Relaxed surfaces of ScNiAs (F-43m)

Miller indices refer to the conventional cell with roughly a = 5.8 Å. A slab's termination, or an adsorbate's site, needn't be the most stable one. Unless it was free, the lattice is the bulk crystal's, which may come from another functional.

A (100) slab (10 As, 10 Ni and 10 Sc atoms), relaxed in r2SCAN:
30
Lattice="5.793 0 0 0 5.793 0 0 0 29.3826" pbc="T T F"
Ni 1.448 4.345 7.845
Sc 5.674 0.119 8.911
Sc 3.016 2.777 8.911
As 0.003 2.9 8.887
As 2.893 5.79 8.887
Ni 1.448 1.448 10.369
Ni 4.345 4.345 10.369
As 5.786 0.007 11.792
Sc 0.007 2.903 11.793
As 2.903 2.89 11.792
Sc 2.89 5.786 11.793
Ni 4.345 1.448 13.239
Ni 1.448 4.345 13.245
As 2.897 0 14.691
Sc 5.792 0 14.691
As 0 2.897 14.691
Sc 2.897 2.897 14.691
Ni 1.448 1.448 16.138
Ni 4.345 4.345 16.143
Sc 2.89 0.007 17.589
Sc 0.007 2.89 17.589
As 2.903 2.903 17.59
As 5.786 5.786 17.59
Ni 4.345 1.448 19.013
Ni 1.448 4.345 19.013
As 2.893 0.003 20.496
As 0.003 2.893 20.496
Sc 3.016 3.016 20.471
Sc 5.674 5.674 20.471
Ni 1.448 1.448 21.538

A (100) slab (5 As, 5 Ni and 5 Sc atoms), relaxed in r2SCAN with the first 6 atoms held:
15
Lattice="4.0963 0 0 0 4.0963 0 0 0 27.9343" pbc="T T F"
Sc 0 0 11.795
As 2.048 2.048 11.795
Ni 0 2.048 13.243
As 0 0 14.691
Sc 2.048 2.048 14.691
Ni 2.048 0 16.14
Ni 0 2.048 7.693
As 0 0 8.805
Sc 2.048 2.048 8.958
Ni 2.048 0 10.383
Sc 0 0 17.589
As 2.048 2.048 17.585
Ni 0 2.048 19.019
As 0 0 20.473
Sc 2.048 2.048 20.472

A (110) slab (8 As, 8 Ni and 8 Sc atoms), relaxed in r2SCAN:
24
Lattice="4.0963 0 0 0 5.793 0 0 0 29.237" pbc="T T F"
As 0 2.867 7.429
Sc 0 5.761 7.473
Ni 2.048 1.48 7.595
Sc 2.048 2.901 9.498
Ni 0 4.397 9.516
As 2.048 5.774 9.469
Sc 0 0.009 11.546
Ni 2.048 1.441 11.554
As 0 2.898 11.553
Sc 2.048 2.894 13.596
Ni 0 4.345 13.599
As 2.048 5.787 13.592
Ni 2.048 1.448 15.638
As 0 2.89 15.645
Sc 0 5.79 15.641
As 2.048 0.001 17.684
Sc 2.048 2.906 17.691
Ni 0 4.337 17.683
Sc 0 0.004 19.739
Ni 2.048 1.5 19.721
As 0 2.877 19.768
Ni 0 4.376 21.642
Sc 2.048 2.865 21.764
As 2.048 5.763 21.808

A (331) slab (10 As, 10 Ni and 10 Sc atoms), relaxed in r2SCAN with the first 12 atoms held:
30
Lattice="4.0963 0 0 2.0481 8.9276 0 0 0 27.5256" pbc="T T F"
As 4.096 3.759 11.437
Ni 2.048 2.349 11.769
Sc 4.096 0.94 12.102
As 2.048 7.048 12.766
Ni 4.096 5.639 13.098
Sc 2.048 4.229 13.431
As 2.048 1.41 14.095
Ni 0 0 14.427
Sc 4.096 7.518 14.76
As 4.096 4.699 15.424
Ni 2.048 3.289 15.756
Sc 4.096 1.88 16.089
As 4.096 2.611 7.631
Ni 2.048 1.487 7.958
Sc 2.048 8.806 8.159
As 2.048 6.131 8.731
Ni 4.096 4.738 8.896
Sc 2.048 3.417 9.449
As 2.048 0.443 10.118
Ni 2.048 8.001 10.46
Sc 4.096 6.522 10.704
As 2.048 7.998 16.797
Ni 4.096 6.634 17.075
Sc 2.048 5.185 17.39
As 2.048 2.288 18.103
Ni 4.096 0.931 18.409
Sc 4.096 8.359 18.887
As 4.096 5.598 19.427
Ni 2.048 4.223 19.565
Sc 4.096 2.856 19.947

A (210) slab (20 As, 20 Ni and 20 Sc atoms), relaxed in r2SCAN:
60
Lattice="5.793 0 0 0 12.9536 0 0 0 27.8536" pbc="T T F"
Ni 4.347 1.756 7.702
As 2.875 12.897 8.007
As 5.713 6.49 8.11
Sc 0.07 0.014 8.155
Sc 2.758 6.702 8.236
Ni 1.391 4.633 8.866
Ni 4.319 11.038 8.86
As 0.033 2.64 9.32
Sc 0.098 8.965 9.334
Sc 2.88 2.559 9.432
As 2.959 9.104 9.42
Ni 1.428 0.639 10.082
Ni 4.316 7.143 10.105
As 0.038 11.616 10.65
As 2.911 5.187 10.658
Sc 5.787 5.197 10.689
Sc 2.919 11.667 10.68
Ni 4.331 3.247 11.338
Ni 1.437 9.718 11.338
As 2.904 1.294 11.99
Sc 5.785 1.304 11.962
As 0.007 7.78 11.994
Sc 2.891 7.785 12.011
Ni 1.458 5.832 12.637
Ni 4.361 12.304 12.632
As 0.012 3.888 13.273
Sc 2.903 3.889 13.274
Sc 0.013 10.362 13.279
As 2.911 10.368 13.29
Ni 1.455 1.937 13.911
Ni 4.352 8.426 13.942
Sc 2.909 0.001 14.574
Sc 0.006 6.474 14.579
As 2.908 6.474 14.581
As 0.015 12.949 14.563
Ni 4.354 4.531 15.217
Ni 1.465 11.013 15.222
Sc 5.788 2.578 15.842
As 2.904 2.583 15.86
As 0.007 9.069 15.864
Sc 2.889 9.058 15.891
Ni 4.333 0.645 16.516
Ni 1.434 7.116 16.515
As 0.015 5.176 17.195
Sc 2.891 5.166 17.164
Sc 0.022 11.649 17.174
As 2.935 11.701 17.204
Ni 1.42 3.22 17.749
Ni 4.324 9.724 17.772
As 0.063 1.259 18.433
Sc 5.777 7.804 18.422
Sc 2.994 1.398 18.519
As 2.929 7.723 18.533
Ni 4.288 5.73 18.988
Ni 1.423 12.278 18.994
Sc 5.655 3.661 19.618
As 2.816 3.873 19.743
Sc 2.967 10.348 19.698
As 5.771 10.419 19.847
Ni 1.45 8.607 20.152
